Relaxed surfaces of CuMn7Mg8O24 (P-1)

Miller indices refer to the conventional cell with roughly a = 9.9 Å, b = 9.9 Å, c = 9.6 Å, alpha = 105.0°, beta = 75.0°, gamma = 120.0°. A slab's termination, or an adsorbate's site, needn't be the most stable one. Unless it was free, the lattice is the bulk crystal's, which may come from another functional.

A (001) slab with CH3 added as an adsorbate (CCu2H3Mg16Mn14O48, net moment 40.7 μB), relaxed in r2SCAN+U with the first 24 atoms held:
84
Lattice="-4.8944 8.5771 0 -9.8889 0 0 0 0 22.7819" pbc="T T F"
Mg -9.874 2.882 6.359
Mg -12.335 7.136 6.396
O -4.323 7.218 6.644
O -1.572 0.242 6.721
O -1.845 2.845 6.747
O -3.984 4.534 6.714
O -11.349 5.544 6.731
O -6.528 0.172 6.8
O -8.924 1.287 6.754
O -4 1.262 6.785
O -6.816 2.787 6.784
O -8.95 4.482 6.779
O -6.395 5.484 6.785
O -9.231 7.097 6.779
Mg -4.934 2.903 7.223
Mg -7.329 7.139 7.19
Mn -9.893 0.023 7.67
Mn -12.329 4.314 7.687
Mn -9.838 8.557 7.732
Mn -2.465 1.426 7.84
Mn -7.393 4.24 7.756
Cu -4.886 5.718 7.849
Mn -7.43 1.415 7.89
Mn -9.854 5.721 7.876
O -3.271 2.93 8.818
O -3.249 5.622 8.848
O -5.735 7.226 8.787
O -8.246 8.558 8.849
O -8.382 0.043 8.886
O -5.725 1.322 8.878
O -0.845 1.298 8.886
O -8.134 2.896 8.915
O -5.846 4.18 8.874
O -10.818 4.365 8.866
O -8.172 5.639 8.864
O -10.553 7.197 8.916
Mg -9.91 2.874 9.841
Mg -12.33 7.156 9.863
Mg -4.925 2.804 10.008
Mg -7.374 7.107 10.005
Mg -2.464 4.296 10.289
Mg -9.839 8.508 10.333
Mg -4.942 8.56 10.299
Mg -7.375 4.219 10.458
O -6.458 2.735 11.439
O -11.379 2.96 11.37
O -9.123 4.186 11.391
O -6.557 5.807 11.411
O -9.115 1.419 11.452
O -4.184 1.36 11.546
O -4.117 4.136 11.485
O -11.545 5.752 11.45
O -13.923 7.105 11.463
O -8.931 7.131 11.536
O -11.515 8.455 11.472
O -6.589 8.433 11.569
Cu -2.509 1.381 12.434
Mn -9.858 5.63 12.446
Mn -7.435 1.37 12.452
Mn -9.902 2.828 12.523
Mn -4.905 5.653 12.456
Mn -4.962 2.779 12.643
Mn -12.323 7.082 12.603
Mn -7.359 6.989 12.666
Mg -2.452 4.16 13.026
Mg -4.94 8.542 13.031
Mg -9.857 8.523 13.064
O -1.013 1.588 13.491
O -8.361 2.566 13.536
O -10.471 4.267 13.522
O -8.31 5.697 13.535
O -3.392 5.796 13.514
O -10.752 6.871 13.535
O -12.95 8.549 13.526
O -5.943 1.553 13.588
O -3.4 2.554 13.576
O -5.54 4.259 13.561
O -5.793 6.853 13.584
O -8.081 8.289 13.861
Mg -7.385 4.109 13.993
C -7.838 8.298 15.263
H -6.8 8.035 15.474
H -3.136 0.733 15.625
H -8.501 7.584 15.759

A (001) slab with CH3 added as an adsorbate (CCu2H3Mg16Mn14O48, net moment 41 μB), relaxed in r2SCAN+U with the first 24 atoms held:
84
Lattice="-4.8944 8.5771 0 -9.8889 0 0 0 0 22.7819" pbc="T T F"
Mg -9.874 2.882 6.359
Mg -12.335 7.136 6.396
O -4.323 7.218 6.644
O -1.572 0.242 6.721
O -1.845 2.845 6.747
O -3.984 4.534 6.714
O -11.349 5.544 6.731
O -6.528 0.172 6.8
O -8.924 1.287 6.754
O -4 1.262 6.785
O -6.816 2.787 6.784
O -8.95 4.482 6.779
O -6.395 5.484 6.785
O -9.231 7.097 6.779
Mg -4.934 2.903 7.223
Mg -7.329 7.139 7.19
Mn -9.893 0.023 7.67
Mn -12.329 4.314 7.687
Mn -9.838 8.557 7.732
Mn -2.465 1.426 7.84
Mn -7.393 4.24 7.756
Cu -4.886 5.718 7.849
Mn -7.43 1.415 7.89
Mn -9.854 5.721 7.876
O -3.275 2.934 8.825
O -5.726 7.209 8.76
O -8.245 8.565 8.837
O -8.379 0.042 8.886
O -5.723 1.331 8.877
O -0.843 1.301 8.885
O -8.134 2.898 8.92
O -5.85 4.183 8.871
O -10.83 4.354 8.889
O -8.175 5.638 8.857
O -3.252 5.621 8.851
O -10.553 7.203 8.913
Mg -9.898 2.855 9.843
Mg -12.319 7.15 9.865
Mg -4.938 2.825 10.025
Mg -7.357 7.106 9.983
Mg -2.508 4.297 10.302
Mg -9.843 8.573 10.341
Mg -4.915 8.551 10.286
Mg -7.423 4.24 10.464
O -6.484 2.758 11.43
O -9.209 4.205 11.379
O -6.605 5.781 11.417
O -6.527 8.349 11.409
O -9.163 1.474 11.459
O -1.665 2.909 11.523
O -4.154 4.171 11.537
O -11.598 5.762 11.461
O -13.93 7.119 11.453
O -8.976 7.159 11.46
O -11.553 8.503 11.465
O -4.206 1.483 11.572
Cu -2.478 1.443 12.436
Mn -9.89 5.713 12.433
Mn -7.467 1.408 12.453
Mn -4.977 5.711 12.461
Mn -9.922 2.877 12.574
Mn -12.372 7.132 12.601
Mn -7.382 7.136 12.581
Mn -5.064 2.869 12.675
Mg -0.101 0.01 13.028
Mg -2.478 4.267 13.03
Mg -4.944 0.004 13.082
O -8.104 0.028 13.516
O -3.054 0.044 13.528
O -1.001 1.65 13.55
O -8.359 2.658 13.526
O -10.484 4.335 13.544
O -8.397 5.914 13.545
O -3.449 5.87 13.535
O -10.786 6.946 13.517
O -5.98 1.589 13.595
O -5.697 4.338 13.551
O -5.844 6.919 13.555
O -3.569 2.853 13.859
Mg -7.541 4.3 13.999
C -3.7 2.698 15.266
H -4.402 1.897 15.498
H -2.719 2.437 15.663
H -4.052 3.632 15.711

A (001) slab with CH3 added as an adsorbate (CCu2H3Mg16Mn14O48, net moment 39 μB), relaxed in r2SCAN+U with the first 24 atoms held:
84
Lattice="-4.8944 8.5771 0 -9.8889 0 0 0 0 22.7819" pbc="T T F"
Mg -9.874 2.882 6.359
Mg -12.335 7.136 6.396
O -4.323 7.218 6.644
O -1.572 0.242 6.721
O -1.845 2.845 6.747
O -3.984 4.534 6.714
O -11.349 5.544 6.731
O -6.528 0.172 6.8
O -8.924 1.287 6.754
O -4 1.262 6.785
O -6.816 2.787 6.784
O -8.95 4.482 6.779
O -6.395 5.484 6.785
O -9.231 7.097 6.779
Mg -4.934 2.903 7.223
Mg -7.329 7.139 7.19
Mn -9.893 0.023 7.67
Mn -12.329 4.314 7.687
Mn -9.838 8.557 7.732
Mn -2.465 1.426 7.84
Mn -7.393 4.24 7.756
Cu -4.886 5.718 7.849
Mn -7.43 1.415 7.89
Mn -9.854 5.721 7.876
O -3.268 2.938 8.814
O -3.263 5.628 8.836
O -5.728 7.208 8.766
O -8.236 8.56 8.83
O -8.387 0.043 8.879
O -5.734 1.326 8.864
O -0.841 1.299 8.884
O -8.14 2.901 8.918
O -5.846 4.18 8.862
O -10.83 4.356 8.885
O -8.169 5.633 8.856
O -10.547 7.201 8.913
Mg -9.912 2.856 9.85
Mg -12.323 7.161 9.847
Mg -4.932 2.804 10.004
Mg -7.366 7.107 9.995
Mg -2.475 4.278 10.311
Mg -4.922 8.567 10.277
Mg -9.864 8.53 10.439
Mg -7.387 4.237 10.45
O -4.202 1.492 11.438
O -6.483 2.767 11.435
O -9.167 4.196 11.393
O -11.561 5.779 11.431
O -6.572 5.777 11.429
O -8.917 7.071 11.429
O -11.627 8.495 11.398
O -9.153 1.459 11.484
O -11.449 2.894 11.487
O -4.123 4.176 11.488
O -13.937 7.135 11.457
O -6.536 8.423 11.479
Mn -7.423 1.4 12.432
Cu -2.53 1.382 12.426
Mn -9.868 5.713 12.423
Mn -4.933 5.68 12.461
Mn -4.948 2.806 12.626
Mn -9.863 2.902 12.56
Mn -12.345 7.135 12.569
Mn -7.382 7.1 12.615
Mg -4.928 8.512 12.948
Mg -2.489 4.213 13.055
O -8.059 0.016 13.522
O -8.314 2.665 13.52
O -10.484 4.317 13.531
O -3.398 5.862 13.514
O -10.767 6.936 13.509
O -5.951 1.586 13.579
O -3.44 2.612 13.617
O -5.525 4.292 13.566
O -8.381 5.856 13.555
O -5.819 6.887 13.565
O -7.948 8.507 13.615
O -10.76 1.574 13.662
Mg -9.828 8.569 13.754
Mg -7.385 4.276 13.851
C -1.001 1.721 15.08
H -11.347 2.678 15.325
H -1.63 0.908 15.441
H -9.893 1.66 15.519

A (001) slab with CH3 added as an adsorbate (CCu2H3Mg16Mn14O48, net moment 41 μB), relaxed in r2SCAN+U with the first 24 atoms held:
84
Lattice="-4.8944 8.5771 0 -9.8889 0 0 0 0 22.7819" pbc="T T F"
Mg -9.874 2.882 6.359
Mg -12.335 7.136 6.396
O -4.323 7.218 6.644
O -1.572 0.242 6.721
O -1.845 2.845 6.747
O -3.984 4.534 6.714
O -11.349 5.544 6.731
O -6.528 0.172 6.8
O -8.924 1.287 6.754
O -4 1.262 6.785
O -6.816 2.787 6.784
O -8.95 4.482 6.779
O -6.395 5.484 6.785
O -9.231 7.097 6.779
Mg -4.934 2.903 7.223
Mg -7.329 7.139 7.19
Mn -9.893 0.023 7.67
Mn -12.329 4.314 7.687
Mn -9.838 8.557 7.732
Mn -2.465 1.426 7.84
Mn -7.393 4.24 7.756
Cu -4.886 5.718 7.849
Mn -7.43 1.415 7.89
Mn -9.854 5.721 7.876
O -3.268 2.94 8.81
O -3.263 5.627 8.837
O -5.727 7.21 8.774
O -8.234 8.559 8.828
O -8.387 0.043 8.881
O -5.74 1.328 8.855
O -0.839 1.298 8.891
O -8.137 2.902 8.921
O -5.848 4.184 8.863
O -10.83 4.353 8.888
O -8.169 5.634 8.857
O -10.545 7.199 8.915
Mg -12.322 7.157 9.845
Mg -9.904 2.856 9.859
Mg -4.942 2.802 9.987
Mg -7.369 7.113 9.991
Mg -2.466 4.26 10.309
Mg -4.909 8.574 10.289
Mg -7.387 4.248 10.449
Mg -9.867 8.53 10.443
O -4.238 1.515 11.384
O -6.49 2.779 11.437
O -9.166 4.198 11.393
O -11.547 5.767 11.437
O -6.556 5.793 11.428
O -8.896 7.074 11.429
O -11.634 8.484 11.388
O -9.135 1.456 11.506
O -11.431 2.873 11.516
O -4.112 4.177 11.478
O -13.929 7.133 11.469
O -6.528 8.458 11.511
Cu -2.512 1.348 12.43
Mn -7.404 1.397 12.434
Mn -9.852 5.708 12.42
Mn -4.91 5.671 12.462
Mn -4.934 2.781 12.585
Mn -9.83 2.899 12.589
Mn -12.328 7.13 12.571
Mn -7.366 7.091 12.621
Mg -2.465 4.193 13.027
Mg -4.911 8.518 12.988
O -8.032 0.01 13.531
O -8.263 2.682 13.526
O -10.466 4.325 13.54
O -3.373 5.842 13.513
O -10.743 6.942 13.505
O -5.917 1.565 13.562
O -3.394 2.559 13.566
O -5.485 4.271 13.565
O -8.357 5.848 13.555
O -5.802 6.876 13.574
O -7.925 8.506 13.63
O -10.653 1.596 13.751
Mg -9.804 8.559 13.828
Mg -7.338 4.286 13.888
C -10.716 1.776 15.163
H -11.091 2.769 15.41
H -1.507 1.02 15.563
H -9.717 1.648 15.588

A (001) slab with CH3 added as an adsorbate (CCu2H3Mg16Mn14O48, net moment 39 μB), relaxed in r2SCAN+U with the first 24 atoms held:
84
Lattice="-4.8944 8.5771 0 -9.8889 0 0 0 0 22.7819" pbc="T T F"
Mg -9.874 2.882 6.359
Mg -12.335 7.136 6.396
O -4.323 7.218 6.644
O -1.572 0.242 6.721
O -1.845 2.845 6.747
O -3.984 4.534 6.714
O -11.349 5.544 6.731
O -6.528 0.172 6.8
O -8.924 1.287 6.754
O -4 1.262 6.785
O -6.816 2.787 6.784
O -8.95 4.482 6.779
O -6.395 5.484 6.785
O -9.231 7.097 6.779
Mg -4.934 2.903 7.223
Mg -7.329 7.139 7.19
Mn -9.893 0.023 7.67
Mn -12.329 4.314 7.687
Mn -9.838 8.557 7.732
Mn -2.465 1.426 7.84
Mn -7.393 4.24 7.756
Cu -4.886 5.718 7.849
Mn -7.43 1.415 7.89
Mn -9.854 5.721 7.876
O -3.268 2.94 8.812
O -3.263 5.628 8.838
O -5.728 7.206 8.767
O -8.234 8.559 8.827
O -8.388 0.043 8.879
O -5.735 1.327 8.862
O -0.841 1.298 8.885
O -8.14 2.901 8.919
O -5.847 4.18 8.865
O -10.832 4.357 8.887
O -8.169 5.631 8.857
O -10.546 7.2 8.914
Mg -9.913 2.855 9.848
Mg -12.321 7.161 9.846
Mg -4.934 2.803 10.002
Mg -7.366 7.107 9.994
Mg -2.477 4.274 10.309
Mg -4.921 8.567 10.278
Mg -7.386 4.235 10.447
Mg -9.862 8.533 10.452
O -4.194 1.507 11.427
O -6.481 2.761 11.433
O -9.167 4.199 11.394
O -11.564 5.772 11.437
O -6.574 5.777 11.433
O -8.914 7.064 11.422
O -11.635 8.49 11.392
O -9.149 1.459 11.486
O -11.446 2.891 11.491
O -4.125 4.18 11.492
O -13.94 7.133 11.462
O -6.537 8.424 11.482
Mn -7.419 1.397 12.432
Cu -2.533 1.385 12.433
Mn -9.867 5.714 12.424
Mn -4.937 5.679 12.466
Mn -4.947 2.804 12.625
Mn -9.856 2.904 12.56
Mn -12.346 7.134 12.571
Mn -7.387 7.101 12.614
Mg -4.928 8.51 12.942
Mg -2.486 4.218 13.032
O -8.059 0.016 13.523
O -8.302 2.669 13.52
O -10.483 4.318 13.532
O -3.399 5.86 13.518
O -10.766 6.94 13.509
O -5.94 1.57 13.575
O -3.438 2.622 13.618
O -5.532 4.289 13.569
O -8.383 5.86 13.561
O -5.824 6.89 13.57
O -7.964 8.511 13.61
O -10.751 1.574 13.664
Mg -9.833 8.557 13.847
Mg -7.387 4.283 13.877
C -10.873 1.728 15.08
H -11.277 2.708 15.326
H -1.656 0.951 15.441
H -9.882 1.615 15.525
